Relaxed point defects in ZnMoO4 (P2/c)

Each is one defect in a periodic cell, named by the atoms that it adds and removes. Nearby atoms may have rearranged, and its site needn't be the most stable one. Unless it was free, the lattice is the bulk crystal's, which may come from another functional.

Ni in place of one Zn atom (Mo16NiO64Zn15, charge +2), loosely relaxed in HSE06:
96
Lattice="9.3536 -5.7418 -0.0013 -9.3536 -5.7418 0.0013 0.0201 -5.7418 -9.7385" pbc="T T T"
O -3.305 -14.947 -9.482
O -3.326 -9.156 -9.452
O 1.351 -9.153 -9.46
O 1.206 -15.081 -9.335
O -3.473 -12.204 -9.253
O 1.155 -12.199 -9.257
O 5.854 -12.217 -9.284
O 1.113 -6.307 -9.216
Mo -2.251 -13.262 -8.585
Ni 0.022 -16.323 -8.528
Mo 2.29 -13.265 -8.472
Zn -4.641 -10.361 -8.527
Zn 4.686 -10.361 -8.53
Zn 0.021 -10.334 -8.528
Mo -2.295 -7.488 -8.537
Mo 2.336 -7.489 -8.52
O -5.813 -12.218 -7.773
O -1.113 -12.199 -7.8
O 3.514 -12.21 -7.804
O -1.073 -6.306 -7.841
O -1.163 -15.08 -7.72
O -6.007 -9.21 -7.572
O -1.31 -9.152 -7.597
O 3.367 -9.158 -7.605
O 6.162 -8.084 -7.055
O 1.328 -13.711 -6.98
O -3.286 -7.952 -7.03
O 1.342 -7.973 -7.039
O 1.069 -4.945 -6.983
O 5.88 -10.776 -6.859
O -3.494 -10.75 -6.847
O 1.19 -10.721 -6.843
Zn -0.018 -12.537 -6.068
Mo -7.023 -9.691 -6.104
Mo -2.321 -9.689 -6.097
Mo 2.382 -9.684 -6.097
Mo 7.04 -9.722 -6.099
Zn -4.687 -6.856 -6.093
Zn 4.747 -6.9 -6.117
Zn -0.004 -6.823 -6.089
O -5.89 -10.79 -5.385
O -1.138 -10.76 -5.373
O 3.548 -10.78 -5.383
O -1.13 -5.041 -5.371
O -6.021 -8.064 -5.183
O -1.313 -8.015 -5.153
O 3.371 -8.02 -5.157
O 8.043 -8.035 -5.153
O 6.036 -9.278 -4.621
O -8.021 -9.232 -4.599
O -3.334 -9.24 -4.599
O 1.365 -9.217 -4.593
O 1.181 -12.202 -4.391
O -3.515 -6.498 -4.388
O 1.185 -6.455 -4.411
O 5.849 -6.5 -4.418
Zn -4.665 -10.441 -3.658
Zn 0.021 -10.391 -3.67
Zn 4.69 -10.442 -3.662
Mo -7.014 -7.548 -3.66
Mo -2.316 -7.546 -3.659
Mo 2.329 -7.543 -3.666
Mo 7.045 -7.541 -3.653
Zn 0.001 -4.649 -3.646
O -1.162 -12.197 -2.907
O -5.817 -6.5 -2.93
O -1.158 -6.458 -2.928
O 3.527 -6.504 -2.901
O 3.341 -9.284 -2.698
O -5.998 -9.242 -2.718
O -1.311 -9.229 -2.718
O -1.342 -3.474 -2.725
O 1.332 -8.037 -2.168
O 6.003 -8.018 -2.164
O 1.336 -2.276 -2.166
O -3.31 -8.061 -2.135
O 1.151 -10.784 -1.946
O -3.525 -5.036 -1.935
O 1.159 -5.02 -1.944
O 5.912 -5.045 -1.931
Zn 0.04 -6.796 -1.25
Mo -2.308 -9.688 -1.212
Mo 2.339 -9.724 -1.222
Zn -4.645 -6.855 -1.225
Zn 4.627 -6.899 -1.201
Mo -2.359 -3.94 -1.222
Mo 2.343 -3.949 -1.221
Zn 0.029 -1.083 -1.231
O -5.858 -5.039 -0.458
O -1.169 -4.977 -0.473
O 3.516 -5.009 -0.469
O -1.048 -10.682 -0.334
O 3.212 -8.088 -0.266
O -1.308 -7.966 -0.339
O -1.321 -2.229 -0.279
O 3.308 -2.21 -0.288

Ni in place of one Zn atom (Mo16NiO64Zn15, charge +1, atomic moments summing to 1 μB), loosely relaxed in HSE06:
96
Lattice="9.3536 -5.7418 -0.0013 -9.3536 -5.7418 0.0013 0.0201 -5.7418 -9.7385" pbc="T T T"
O -3.317 -14.943 -9.462
O -3.322 -9.196 -9.459
O 1.351 -9.168 -9.462
O 1.323 -14.985 -9.426
O -3.482 -12.202 -9.253
O 1.173 -12.18 -9.274
O 5.857 -12.207 -9.261
O 1.132 -6.362 -9.218
Ni 0.014 -16.276 -8.508
Mo -2.281 -13.257 -8.549
Mo 2.335 -13.249 -8.526
Zn -4.651 -10.38 -8.527
Zn 0.026 -10.367 -8.528
Zn 4.692 -10.384 -8.517
Mo -2.32 -7.526 -8.519
Mo 2.34 -7.499 -8.524
O -5.82 -12.207 -7.779
O -1.12 -12.2 -7.785
O 3.531 -12.197 -7.797
O -1.131 -6.437 -7.784
O -1.242 -15.035 -7.653
O -5.994 -9.201 -7.588
O -1.322 -9.208 -7.584
O 3.364 -9.176 -7.599
O 1.348 -13.715 -7.021
O 6.102 -8.051 -7.034
O -3.324 -8.009 -7.017
O 1.345 -7.984 -7.03
O 1.074 -4.925 -6.969
O -3.51 -10.774 -6.827
O 5.867 -10.772 -6.835
O 1.184 -10.735 -6.836
Zn 0.011 -12.549 -6.082
Mo -7.021 -9.668 -6.113
Mo -2.33 -9.709 -6.086
Mo 2.367 -9.685 -6.092
Mo 7.043 -9.717 -6.093
Zn -0.005 -6.851 -6.071
Zn 4.725 -6.861 -6.107
Zn -4.674 -6.838 -6.094
O -5.888 -10.773 -5.391
O -1.145 -10.769 -5.351
O 3.54 -10.764 -5.364
O -1.132 -5.041 -5.361
O -6.016 -8.042 -5.183
O 3.372 -8.01 -5.154
O 8.049 -8.023 -5.157
O -1.329 -8.033 -5.144
O -8.021 -9.216 -4.607
O -3.34 -9.242 -4.577
O 1.353 -9.207 -4.595
O 6.04 -9.242 -4.603
O 1.18 -12.2 -4.394
O -3.515 -6.494 -4.384
O 1.183 -6.463 -4.411
O 5.852 -6.482 -4.402
Zn -4.672 -10.435 -3.654
Zn 0.023 -10.395 -3.66
Zn 4.678 -10.384 -3.651
Mo -7.008 -7.535 -3.659
Mo 2.353 -7.53 -3.654
Mo 7.045 -7.535 -3.657
Zn 0.01 -4.66 -3.655
Mo -2.332 -7.548 -3.65
O -1.155 -12.2 -2.896
O -5.82 -6.481 -2.931
O -1.159 -6.47 -2.926
O 3.537 -6.458 -2.917
O -5.998 -9.223 -2.726
O -1.314 -9.23 -2.699
O 3.338 -9.218 -2.715
O -1.323 -3.472 -2.725
O 1.337 -8.008 -2.159
O 6.017 -8.018 -2.165
O 1.341 -2.266 -2.164
O -3.322 -8.048 -2.123
O 1.156 -10.77 -1.95
O -3.513 -5.028 -1.954
O 1.165 -5.011 -1.956
O 5.902 -5.043 -1.916
Mo -2.312 -9.681 -1.197
Mo 2.326 -9.698 -1.205
Zn 4.676 -6.854 -1.215
Zn -4.659 -6.819 -1.221
Zn 0.02 -6.801 -1.239
Mo -2.34 -3.949 -1.225
Mo 2.345 -3.942 -1.225
Zn 0.019 -1.091 -1.219
O -5.839 -5.015 -0.474
O -1.157 -5 -0.48
O 3.523 -4.994 -0.474
O -1.067 -10.673 -0.321
O -1.317 -7.979 -0.303
O 3.314 -8.018 -0.287
O -1.329 -2.25 -0.282
O 3.318 -2.221 -0.293

Ni in place of one Zn atom (Mo16NiO64Zn15, atomic moments summing to 2 μB), loosely relaxed in HSE06:
96
Lattice="9.3536 -5.7418 -0.0013 -9.3536 -5.7418 0.0013 0.0201 -5.7418 -9.7385" pbc="T T T"
O -3.329 -14.948 -9.458
O -3.321 -9.201 -9.456
O 1.353 -9.202 -9.455
O 1.333 -14.983 -9.435
O -3.494 -12.202 -9.255
O 1.173 -12.209 -9.261
O 5.856 -12.208 -9.262
O 1.168 -6.435 -9.252
Ni 0.018 -16.287 -8.522
Mo -2.311 -13.272 -8.528
Mo 2.346 -13.273 -8.516
Zn -4.66 -10.388 -8.527
Zn 0.019 -10.389 -8.522
Zn 4.697 -10.387 -8.518
Mo -2.314 -7.52 -8.52
Mo 2.349 -7.521 -8.523
O -5.82 -12.209 -7.784
O -1.136 -12.208 -7.784
O 3.53 -12.204 -7.79
O -1.131 -6.434 -7.793
O -1.296 -14.981 -7.608
O -5.988 -9.208 -7.585
O -1.315 -9.202 -7.59
O 3.359 -9.202 -7.589
O 1.355 -13.739 -7.009
O -3.321 -7.998 -7.019
O 1.344 -7.999 -7.022
O 6.039 -8.018 -7.025
O 1.164 -4.994 -6.851
O -3.502 -10.753 -6.831
O 1.175 -10.752 -6.83
O 5.856 -10.761 -6.83
Zn 0.011 -12.563 -6.085
Mo -7.005 -9.697 -6.09
Mo -2.326 -9.693 -6.085
Mo 2.354 -9.692 -6.086
Mo 7.055 -9.701 -6.111
Zn -4.667 -6.821 -6.09
Zn 0.007 -6.833 -6.072
Zn 4.693 -6.841 -6.093
O -5.833 -10.772 -5.356
O -1.147 -10.762 -5.353
O 3.53 -10.762 -5.352
O -1.135 -5.029 -5.352
O -5.996 -8.014 -5.155
O -1.325 -8.015 -5.151
O 8.039 -8.016 -5.162
O 3.359 -8.018 -5.148
O -8.007 -9.217 -4.582
O -3.338 -9.218 -4.587
O 1.341 -9.216 -4.589
O 6.036 -9.216 -4.594
O 1.172 -12.204 -4.392
O -3.509 -6.466 -4.39
O 1.175 -6.475 -4.388
O 5.844 -6.465 -4.399
Zn -4.668 -10.41 -3.652
Zn 0.007 -10.396 -3.654
Zn 4.686 -10.371 -3.654
Mo -7.004 -7.529 -3.655
Mo 7.018 -7.538 -3.664
Zn 0.01 -4.655 -3.652
Mo -2.332 -7.528 -3.649
Mo 2.35 -7.539 -3.642
O -1.158 -12.216 -2.919
O -5.827 -6.467 -2.916
O -1.155 -6.46 -2.915
O 3.527 -6.467 -2.908
O -5.999 -9.219 -2.717
O -1.33 -9.216 -2.722
O 3.335 -9.218 -2.713
O -1.324 -3.473 -2.717
O -3.341 -8.012 -2.15
O 6.01 -8.016 -2.158
O 1.342 -2.274 -2.154
O 1.331 -8.017 -2.145
O 1.15 -10.771 -1.953
O -3.513 -5.019 -1.953
O 1.163 -5.021 -1.952
O 5.85 -5.028 -1.949
Mo -2.331 -9.695 -1.214
Mo 2.316 -9.7 -1.196
Zn -4.671 -6.821 -1.215
Zn 0.004 -6.821 -1.22
Zn 4.675 -6.84 -1.213
Mo 2.343 -3.953 -1.221
Mo -2.336 -3.95 -1.22
Zn 0.009 -1.091 -1.235
O -1.148 -10.735 -0.454
O -5.84 -5.021 -0.476
O -1.159 -5.01 -0.474
O 3.519 -5.013 -0.474
O -1.339 -7.996 -0.297
O 3.331 -8.02 -0.282
O -1.328 -2.257 -0.283
O 3.337 -2.258 -0.287

Ni in place of one Zn atom (Mo16NiO64Zn15, charge -1, atomic moments summing to 1 μB), loosely relaxed in HSE06:
96
Lattice="9.3536 -5.7418 -0.0013 -9.3536 -5.7418 0.0013 0.0201 -5.7418 -9.7385" pbc="T T T"
O -3.323 -14.935 -9.459
O -3.331 -9.191 -9.49
O 1.361 -9.199 -9.457
O 1.318 -14.998 -9.443
O -3.485 -12.195 -9.266
O 1.167 -12.211 -9.262
O 1.199 -6.442 -9.269
O 5.777 -12.145 -9.213
Ni -0.016 -16.339 -8.52
Mo -2.31 -13.272 -8.532
Mo 2.336 -13.281 -8.512
Zn -4.651 -10.373 -8.53
Zn 0.017 -10.372 -8.525
Zn 4.743 -10.435 -8.523
Mo -2.319 -7.535 -8.549
Mo 2.369 -7.528 -8.532
O -5.805 -12.208 -7.796
O -1.134 -12.206 -7.789
O 3.497 -12.217 -7.763
O -1.071 -6.398 -7.8
O -1.297 -14.977 -7.613
O -5.997 -9.213 -7.591
O -1.305 -9.201 -7.577
O 3.388 -9.22 -7.603
O 1.337 -13.751 -7.005
O -3.329 -8.031 -6.973
O 1.377 -8.002 -7.031
O 6.037 -8.013 -7.036
O -3.519 -10.774 -6.833
O 5.864 -10.761 -6.788
O 1.188 -10.747 -6.838
O 1.181 -5.003 -6.841
Zn 0.002 -12.546 -6.088
Mo -7.008 -9.694 -6.089
Mo -2.353 -9.669 -6.106
Mo 2.373 -9.69 -6.097
Mo 7.07 -9.692 -6.111
Zn -0.034 -6.851 -6.131
Zn -4.632 -6.845 -6.091
Zn 4.707 -6.826 -6.103
O -1.153 -10.738 -5.363
O -5.83 -10.759 -5.345
O 3.539 -10.755 -5.346
O -1.127 -5.015 -5.338
O -5.994 -8.004 -5.154
O 3.375 -8.008 -5.154
O 8.042 -8.006 -5.173
O -1.315 -8.017 -5.126
O -8.006 -9.211 -4.58
O -3.338 -9.212 -4.571
O 1.355 -9.216 -4.602
O 6.038 -9.198 -4.596
O 1.176 -12.197 -4.403
O -3.504 -6.458 -4.378
O 1.176 -6.489 -4.406
O 5.846 -6.453 -4.401
Zn -4.665 -10.397 -3.652
Zn -0.006 -10.377 -3.679
Zn 4.7 -10.346 -3.65
Mo -7.001 -7.519 -3.66
Mo 7.016 -7.532 -3.672
Zn 0.016 -4.656 -3.655
Mo -2.327 -7.527 -3.643
Mo 2.359 -7.537 -3.649
O -1.15 -12.212 -2.933
O -5.828 -6.458 -2.915
O -1.146 -6.459 -2.908
O 3.528 -6.471 -2.896
O -5.995 -9.211 -2.722
O -1.326 -9.212 -2.714
O 3.334 -9.213 -2.716
O -1.314 -3.47 -2.732
O 6.016 -8.006 -2.173
O 1.345 -2.264 -2.161
O -3.342 -8.004 -2.144
O 1.329 -8.014 -2.15
O 1.148 -10.765 -1.971
O -3.502 -5 -1.961
O 1.168 -5.014 -1.963
O 5.838 -5.012 -1.957
Mo -2.335 -9.691 -1.214
Mo 2.303 -9.696 -1.198
Zn -4.666 -6.808 -1.222
Zn 0.004 -6.824 -1.22
Zn 4.709 -6.848 -1.16
Mo -2.311 -3.94 -1.221
Mo 2.348 -3.946 -1.226
Zn 0.002 -1.104 -1.233
O -1.162 -10.759 -0.484
O -5.842 -5.014 -0.485
O -1.144 -5.023 -0.475
O 3.504 -5.01 -0.479
O -1.329 -8.004 -0.293
O 3.317 -8.021 -0.277
O -1.291 -2.286 -0.316
O 3.354 -2.261 -0.298
